Relaxed point defects in AlHf3N2 (P63/mmc)

Each is one defect in a periodic cell, named by the atoms that it adds and removes. Nearby atoms may have rearranged, and its site needn't be the most stable one. Unless it was free, the lattice is the bulk crystal's, which may come from another functional.

O in place of one N atom (Al18Hf54N35O), relaxed in r2SCAN:
108
Lattice="-9.5105 0 0 4.7553 -8.2364 0 0 0 19.6388" pbc="T T T"
Hf -4.752 -8.235 0.002
Hf -1.582 -8.234 0.003
Hf 1.588 -8.234 0.003
Hf -6.337 -5.489 0.002
Hf -3.167 -5.489 0.002
Hf 0.003 -5.489 0.003
Hf -7.923 -2.744 0.003
Hf -4.752 -2.744 0.003
Hf -1.582 -2.744 0.003
N -3.168 -7.319 1.284
N 0.003 -7.319 1.283
N 3.174 -7.319 1.284
N -4.752 -4.574 1.284
N -1.583 -4.574 1.284
N 1.589 -4.574 1.284
N -6.338 -1.829 1.283
N -3.166 -1.829 1.283
N 0.003 -1.828 1.284
Hf -4.752 -6.404 2.642
Hf -1.582 -6.404 2.644
Hf 1.588 -6.404 2.644
Hf -6.338 -3.659 2.644
Hf -3.167 -3.659 2.644
Hf 0.003 -3.659 2.642
Hf -7.922 -0.914 2.644
Hf -4.752 -0.913 2.639
Hf -1.582 -0.914 2.644
Al -4.753 -8.231 4.91
Al -6.335 -5.492 4.91
Al -3.171 -5.492 4.91
Al 0.002 -5.487 4.912
Al -4.753 -2.735 4.908
Al -1.58 -2.746 4.912
Al 1.585 -2.746 4.912
Al -6.33 -0.003 4.908
Al -3.176 -0.003 4.908
Hf -4.754 -6.405 7.185
Hf -1.582 -6.409 7.176
Hf 1.586 -6.409 7.176
Hf -6.335 -3.657 7.176
Hf -3.172 -3.657 7.176
Hf 0.002 -3.66 7.194
Hf -7.92 -0.913 7.176
Hf -4.754 -0.914 7.189
Hf -1.588 -0.913 7.176
N -3.171 -7.319 8.542
N 0.002 -7.32 8.536
N 3.174 -7.319 8.542
N -4.754 -4.577 8.542
N -1.583 -4.575 8.537
N 1.586 -4.575 8.537
N -6.339 -1.829 8.536
N -3.169 -1.829 8.536
N 0.002 -1.83 8.537
Hf -1.585 -8.235 9.821
Hf 1.588 -8.235 9.821
Hf -3.126 -5.465 9.766
Hf 0.002 -5.497 9.833
Hf 3.129 -5.466 9.767
Hf -7.918 -2.741 9.833
Hf -4.754 -2.746 9.821
Hf -1.589 -2.741 9.833
Hf 0.001 -0.048 9.767
O -4.754 -6.405 11.046
N -1.599 -6.404 11.098
N 1.602 -6.404 11.098
N -6.332 -3.674 11.098
N -3.175 -3.674 11.098
N 0.002 -3.66 11.105
N -7.933 -0.902 11.098
N -4.754 -0.914 11.105
N -1.575 -0.902 11.098
Hf -3.145 -7.333 12.49
Hf 0.002 -7.323 12.463
Hf 3.149 -7.333 12.49
Hf -1.59 -4.578 12.457
Hf 1.593 -4.579 12.458
Hf -4.753 -4.548 12.49
Hf -6.336 -1.828 12.463
Hf -3.171 -1.828 12.463
Hf 0.002 -1.822 12.458
Al -6.339 -5.489 14.735
Al -3.166 -5.489 14.735
Al 0.002 -5.489 14.731
Al -7.924 -2.744 14.731
Al -4.753 -2.739 14.736
Al -1.582 -2.745 14.731
Al -9.508 0 14.735
Al -6.334 -0.001 14.736
Al -3.172 -0.001 14.736
Hf -3.167 -7.32 16.998
Hf 0.003 -7.318 17.001
Hf 3.173 -7.32 16.998
Hf -4.752 -4.574 16.998
Hf -1.581 -4.574 17.001
Hf 1.587 -4.574 17.001
Hf -6.338 -1.829 17.001
Hf -3.166 -1.829 17.001
Hf 0.003 -1.83 17.001
N -4.752 -6.404 18.36
N -1.583 -6.405 18.361
N 1.589 -6.405 18.361
N -6.337 -3.659 18.361
N -3.168 -3.659 18.361
N 0.003 -3.659 18.36
N -7.922 -0.913 18.361
N -4.752 -0.913 18.359
N -1.582 -0.913 18.361
